Relaxed structures from a DFT study of SiCl3OCH(CH3)2 adsorbed on Si/Ti-terminated C54-TiSi2(131) (axes a < b < c)

They can include metastable forms and reference structures, such as a clean host or a free molecule. Learned potentials proposed many of the starting structures, and made any amorphous part.

A slab (C3Cl3H7OSi49Ti24), relaxed in rev-vdW-DF2 with the first 36 atoms held:
87
Lattice="11.2998 0 0 -0.3276 9.7828 0 0 0 27.5" pbc="T T F"
Ti 2.534 0.134 6.02
Si -0.004 1.211 6
Si 8.731 2.317 6.04
Ti 6.192 3.394 6.02
Si 3.653 4.472 6
Si 1.088 5.578 6.04
Ti 9.849 6.655 6.02
Si 7.311 7.733 6
Si 4.746 8.839 6.04
Si 6.667 0.95 6.575
Si 4.103 2.057 6.615
Ti 1.564 3.134 6.595
Si 10.325 4.211 6.575
Si 7.76 5.317 6.615
Ti 5.221 6.395 6.595
Si 2.682 7.472 6.575
Si 0.117 8.578 6.615
Ti 8.879 9.656 6.595
Si 4.083 0.167 8.302
Si 1.518 1.274 8.342
Ti 10.279 2.351 8.322
Si 7.74 3.428 8.302
Si 5.175 4.535 8.342
Ti 2.636 5.612 8.322
Si 0.098 6.689 8.302
Si 8.832 7.796 8.342
Ti 6.294 8.873 8.322
Si 8.189 1.013 8.918
Ti 5.651 2.09 8.898
Si 3.112 3.168 8.878
Si 0.547 4.274 8.918
Ti 9.308 5.351 8.898
Si 6.769 6.428 8.878
Si 4.204 7.535 8.918
Ti 1.666 8.612 8.898
Si 10.427 9.69 8.878
Si 0.518 2.389 10.627
Si 4.17 5.65 10.623
Si 7.831 8.914 10.628
Si 5.604 0.26 10.683
Ti 3.047 1.331 10.68
Si 9.262 3.524 10.684
Ti 6.702 4.592 10.688
Si 1.615 6.784 10.689
Ti 10.361 7.854 10.684
Ti 9.73 1.045 11.198
Si 7.231 2.149 11.176
Ti 2.091 4.301 11.21
Si 10.889 5.413 11.188
Ti 5.75 7.558 11.181
Si 3.242 8.671 11.183
Si 4.606 3.263 11.286
Si 8.273 6.521 11.284
Si 0.632 9.78 11.287
Ti 7.134 0.292 12.891
Si 4.683 1.287 12.903
Ti 10.795 3.546 12.89
Si 8.345 4.55 12.919
Ti 3.149 6.802 12.888
Si 0.702 7.811 12.929
Si 1.98 2.463 12.97
Si 5.621 5.735 12.964
Si 9.289 8.994 12.956
Ti 6.216 3.265 13.44
Ti 2.562 0.004 13.492
Si 11.239 1.057 13.469
Si 8.756 2.111 13.527
Si 3.624 4.311 13.505
Si 1.11 5.367 13.512
Ti 9.868 6.534 13.478
Si 7.239 7.581 13.461
Si 4.784 8.617 13.473
H 9.57 7.615 15.325
H 10.193 5.996 15.995
Cl 2.725 0.348 16.094
C 9.733 6.973 16.226
H 10.231 9.712 16.275
H 8.736 6.804 16.656
O 0.669 7.672 16.659
Cl 3.571 7.051 16.753
Si 2.054 8.332 17.132
C 10.613 7.779 17.172
C 10.162 9.227 17.263
H 9.112 9.268 17.59
H 11.091 0.014 17.985
H 10.612 7.306 18.17
Cl 2.053 8.859 19.11

A slab (C3Cl3H7OSi49Ti24), relaxed in rev-vdW-DF2 with the first 36 atoms held:
87
Lattice="11.2998 0 0 -0.3276 9.7828 0 0 0 27.5" pbc="T T F"
Ti 2.534 0.134 6.02
Si -0.004 1.211 6
Si 8.731 2.317 6.04
Ti 6.192 3.394 6.02
Si 3.653 4.472 6
Si 1.088 5.578 6.04
Ti 9.849 6.655 6.02
Si 7.311 7.733 6
Si 4.746 8.839 6.04
Si 6.667 0.95 6.575
Si 4.103 2.057 6.615
Ti 1.564 3.134 6.595
Si 10.325 4.211 6.575
Si 7.76 5.317 6.615
Ti 5.221 6.395 6.595
Si 2.682 7.472 6.575
Si 0.117 8.578 6.615
Ti 8.879 9.656 6.595
Si 4.083 0.167 8.302
Si 1.518 1.274 8.342
Ti 10.279 2.351 8.322
Si 7.74 3.428 8.302
Si 5.175 4.535 8.342
Ti 2.636 5.612 8.322
Si 0.098 6.689 8.302
Si 8.832 7.796 8.342
Ti 6.294 8.873 8.322
Si 8.189 1.013 8.918
Ti 5.651 2.09 8.898
Si 3.112 3.168 8.878
Si 0.547 4.274 8.918
Ti 9.308 5.351 8.898
Si 6.769 6.428 8.878
Si 4.204 7.535 8.918
Ti 1.666 8.612 8.898
Si 10.427 9.69 8.878
Si 0.515 2.385 10.625
Si 4.17 5.651 10.618
Si 7.835 8.909 10.624
Si 5.609 0.25 10.673
Ti 3.051 1.33 10.67
Si 9.253 3.517 10.68
Ti 6.704 4.59 10.668
Si 1.612 6.787 10.688
Ti 10.361 7.852 10.694
Ti 9.735 1.036 11.215
Si 7.22 2.153 11.211
Ti 2.082 4.308 11.182
Si 10.886 5.403 11.172
Ti 5.753 7.554 11.203
Si 3.242 8.673 11.191
Si 0.962 0.002 11.302
Si 4.615 3.266 11.295
Si 8.261 6.519 11.285
Si 4.698 1.278 12.84
Ti 7.137 0.259 12.887
Si 1.966 2.475 12.94
Ti 10.78 3.537 12.887
Si 8.33 4.516 12.894
Si 5.605 5.711 12.947
Ti 3.143 6.799 12.886
Si 0.706 7.822 12.94
Si 9.283 8.987 12.983
Ti 9.868 6.514 13.428
Ti 2.586 0.027 13.5
Si -0.029 1.048 13.514
Si 8.751 2.083 13.519
Si 3.551 4.314 13.467
Si 1.1 5.365 13.515
Si 7.286 7.54 13.507
Si 4.768 8.601 13.489
Ti 6.172 3.248 13.57
H 6.959 4.532 15.26
O 5.737 2.949 15.763
Cl 3.229 1.133 16.048
C 6.564 4.128 16.226
H 4.807 5.388 16.195
H 8.313 2.889 16.537
Cl 6.392 0.13 16.647
Si 5.126 1.712 16.668
C 5.679 5.192 16.836
H 6.259 6.126 16.898
C 7.745 3.675 17.056
H 8.418 4.536 17.195
H 5.344 4.918 17.845
H 7.437 3.321 18.049
Cl 4.827 2.297 18.606

A slab (C3Cl3H7OSi49Ti24), relaxed in rev-vdW-DF2 with the first 36 atoms held:
87
Lattice="11.2998 0 0 -0.3276 9.7828 0 0 0 27.5" pbc="T T F"
Ti 2.534 0.134 6.02
Si -0.004 1.211 6
Si 8.731 2.317 6.04
Ti 6.192 3.394 6.02
Si 3.653 4.472 6
Si 1.088 5.578 6.04
Ti 9.849 6.655 6.02
Si 7.311 7.733 6
Si 4.746 8.839 6.04
Si 6.667 0.95 6.575
Si 4.103 2.057 6.615
Ti 1.564 3.134 6.595
Si 10.325 4.211 6.575
Si 7.76 5.317 6.615
Ti 5.221 6.395 6.595
Si 2.682 7.472 6.575
Si 0.117 8.578 6.615
Ti 8.879 9.656 6.595
Si 4.083 0.167 8.302
Si 1.518 1.274 8.342
Ti 10.279 2.351 8.322
Si 7.74 3.428 8.302
Si 5.175 4.535 8.342
Ti 2.636 5.612 8.322
Si 0.098 6.689 8.302
Si 8.832 7.796 8.342
Ti 6.294 8.873 8.322
Si 8.189 1.013 8.918
Ti 5.651 2.09 8.898
Si 3.112 3.168 8.878
Si 0.547 4.274 8.918
Ti 9.308 5.351 8.898
Si 6.769 6.428 8.878
Si 4.204 7.535 8.918
Ti 1.666 8.612 8.898
Si 10.427 9.69 8.878
Si 0.516 2.389 10.624
Si 4.172 5.653 10.626
Si 7.832 8.911 10.626
Si 5.603 0.262 10.682
Ti 3.045 1.331 10.687
Si 9.26 3.52 10.685
Ti 6.704 4.594 10.683
Si 1.617 6.782 10.683
Ti 10.361 7.853 10.682
Ti 9.736 1.037 11.204
Si 7.228 2.151 11.184
Ti 2.093 4.298 11.191
Si 10.885 5.41 11.186
Ti 5.744 7.568 11.194
Si 3.245 8.67 11.177
Si 0.951 0 11.284
Si 4.613 3.263 11.29
Si 8.272 6.521 11.289
Ti 7.135 0.282 12.887
Si 4.688 1.287 12.915
Ti 10.793 3.539 12.888
Si 8.349 4.549 12.918
Ti 3.145 6.811 12.889
Si 0.695 7.805 12.904
Si 1.968 2.474 12.97
Si 5.621 5.737 12.955
Si 9.291 8.985 12.97
Ti 2.559 0.002 13.442
Si -0.033 1.049 13.504
Si 8.759 2.096 13.49
Ti 6.213 3.275 13.475
Si 3.598 4.32 13.487
Si 1.124 5.352 13.488
Ti 9.872 6.524 13.496
Si 7.244 7.574 13.474
Si 4.769 8.628 13.525
H 6.521 4.404 15.3
H 6.034 2.643 15.717
H 8.444 2.981 16.117
C 6.392 3.626 16.095
Cl 9.985 6.983 16.073
C 7.719 3.441 16.811
H 5.611 4.021 16.761
Cl 11.096 3.896 16.891
O 8.194 4.781 17.139
Si 9.703 5.313 17.317
H 7.231 1.603 17.818
C 7.603 2.607 18.072
H 8.583 2.492 18.557
H 6.907 3.074 18.784
Cl 9.986 6.051 19.195

A slab (C3Cl3H7OSi49Ti24), relaxed in rev-vdW-DF2 with the first 36 atoms held:
87
Lattice="11.2998 0 0 -0.3276 9.7828 0 0 0 27.5" pbc="T T F"
Ti 2.534 0.134 6.02
Si -0.004 1.211 6
Si 8.731 2.317 6.04
Ti 6.192 3.394 6.02
Si 3.653 4.472 6
Si 1.088 5.578 6.04
Ti 9.849 6.655 6.02
Si 7.311 7.733 6
Si 4.746 8.839 6.04
Si 6.667 0.95 6.575
Si 4.103 2.057 6.615
Ti 1.564 3.134 6.595
Si 10.325 4.211 6.575
Si 7.76 5.317 6.615
Ti 5.221 6.395 6.595
Si 2.682 7.472 6.575
Si 0.117 8.578 6.615
Ti 8.879 9.656 6.595
Si 4.083 0.167 8.302
Si 1.518 1.274 8.342
Ti 10.279 2.351 8.322
Si 7.74 3.428 8.302
Si 5.175 4.535 8.342
Ti 2.636 5.612 8.322
Si 0.098 6.689 8.302
Si 8.832 7.796 8.342
Ti 6.294 8.873 8.322
Si 8.189 1.013 8.918
Ti 5.651 2.09 8.898
Si 3.112 3.168 8.878
Si 0.547 4.274 8.918
Ti 9.308 5.351 8.898
Si 6.769 6.428 8.878
Si 4.204 7.535 8.918
Ti 1.666 8.612 8.898
Si 10.427 9.69 8.878
Si 0.516 2.389 10.624
Si 4.172 5.653 10.626
Si 7.832 8.911 10.626
Si 5.603 0.262 10.682
Ti 3.045 1.331 10.687
Si 9.259 3.52 10.685
Ti 6.704 4.595 10.683
Si 1.617 6.782 10.683
Ti 10.361 7.853 10.682
Ti 9.735 1.038 11.205
Si 7.228 2.152 11.185
Ti 2.093 4.299 11.191
Si 10.885 5.41 11.186
Ti 5.744 7.568 11.193
Si 3.245 8.671 11.177
Si 0.951 0.001 11.284
Si 4.613 3.263 11.291
Si 8.272 6.521 11.289
Ti 7.135 0.282 12.888
Si 4.688 1.287 12.915
Ti 10.793 3.54 12.888
Si 8.349 4.549 12.918
Ti 3.145 6.811 12.889
Si 0.696 7.806 12.904
Si 1.968 2.474 12.97
Si 5.62 5.737 12.955
Si 9.291 8.985 12.97
Ti 2.559 0.003 13.442
Si -0.033 1.049 13.504
Si 8.759 2.096 13.49
Ti 6.212 3.276 13.476
Si 3.598 4.321 13.487
Si 1.124 5.353 13.488
Ti 9.872 6.525 13.496
Si 7.243 7.575 13.474
Si 4.769 8.629 13.525
H 6.514 4.409 15.303
H 6.035 2.647 15.721
H 8.445 2.995 16.115
C 6.39 3.631 16.099
Cl 9.98 6.994 16.072
C 7.72 3.451 16.812
H 5.609 4.023 16.766
Cl 11.094 3.912 16.901
O 8.19 4.792 17.142
Si 9.697 5.327 17.32
H 7.243 1.609 17.815
C 7.61 2.614 18.071
H 8.592 2.502 18.554
H 6.913 3.075 18.786
Cl 9.976 6.071 19.197

A slab (C3Cl3H7OSi49Ti24), relaxed in rev-vdW-DF2 with the first 36 atoms held:
87
Lattice="11.2998 0 0 -0.3276 9.7828 0 0 0 27.5" pbc="T T F"
Ti 2.534 0.134 6.02
Si -0.004 1.211 6
Si 8.731 2.317 6.04
Ti 6.192 3.394 6.02
Si 3.653 4.472 6
Si 1.088 5.578 6.04
Ti 9.849 6.655 6.02
Si 7.311 7.733 6
Si 4.746 8.839 6.04
Si 6.667 0.95 6.575
Si 4.103 2.057 6.615
Ti 1.564 3.134 6.595
Si 10.325 4.211 6.575
Si 7.76 5.317 6.615
Ti 5.221 6.395 6.595
Si 2.682 7.472 6.575
Si 0.117 8.578 6.615
Ti 8.879 9.656 6.595
Si 4.083 0.167 8.302
Si 1.518 1.274 8.342
Ti 10.279 2.351 8.322
Si 7.74 3.428 8.302
Si 5.175 4.535 8.342
Ti 2.636 5.612 8.322
Si 0.098 6.689 8.302
Si 8.832 7.796 8.342
Ti 6.294 8.873 8.322
Si 8.189 1.013 8.918
Ti 5.651 2.09 8.898
Si 3.112 3.168 8.878
Si 0.547 4.274 8.918
Ti 9.308 5.351 8.898
Si 6.769 6.428 8.878
Si 4.204 7.535 8.918
Ti 1.666 8.612 8.898
Si 10.427 9.69 8.878
Si 0.515 2.39 10.628
Si 4.173 5.651 10.624
Si 7.831 8.908 10.623
Si 5.601 0.26 10.683
Ti 3.046 1.333 10.678
Si 9.26 3.522 10.685
Ti 6.703 4.593 10.684
Si 1.618 6.783 10.682
Ti 10.36 7.852 10.685
Ti 9.733 1.037 11.189
Si 7.229 2.15 11.185
Ti 2.086 4.304 11.198
Si 10.887 5.408 11.179
Ti 5.75 7.56 11.205
Si 3.244 8.676 11.188
Si 0.959 0 11.292
Si 4.615 3.257 11.284
Si 8.268 6.52 11.29
Ti 7.135 0.279 12.881
Si 4.679 1.288 12.91
Ti 10.791 3.549 12.892
Si 8.34 4.54 12.922
Ti 3.152 6.806 12.886
Si 0.702 7.808 12.905
Si 1.973 2.471 12.968
Si 5.637 5.73 12.974
Si 9.285 8.995 12.973
Ti 9.876 6.524 13.446
Ti 2.558 0.004 13.502
Si 11.239 1.056 13.472
Si 8.77 2.088 13.498
Ti 6.213 3.262 13.479
Si 3.593 4.322 13.458
Si 1.114 5.368 13.529
Si 7.279 7.579 13.505
Si 4.769 8.629 13.494
H 6.445 2.329 15.518
H 5.85 4.09 15.649
H 3.945 2.497 15.764
Cl 2.197 0.195 16.101
C 5.968 3.107 16.157
C 4.614 2.607 16.635
H 6.668 3.267 16.991
O 4.853 1.274 17.18
H 3.821 4.513 17.224
Cl 4.44 8.082 17.262
Si 3.815 0.075 17.448
C 3.975 3.516 17.666
H 2.992 3.135 17.978
H 4.616 3.615 18.555
Cl 2.932 0.184 19.286
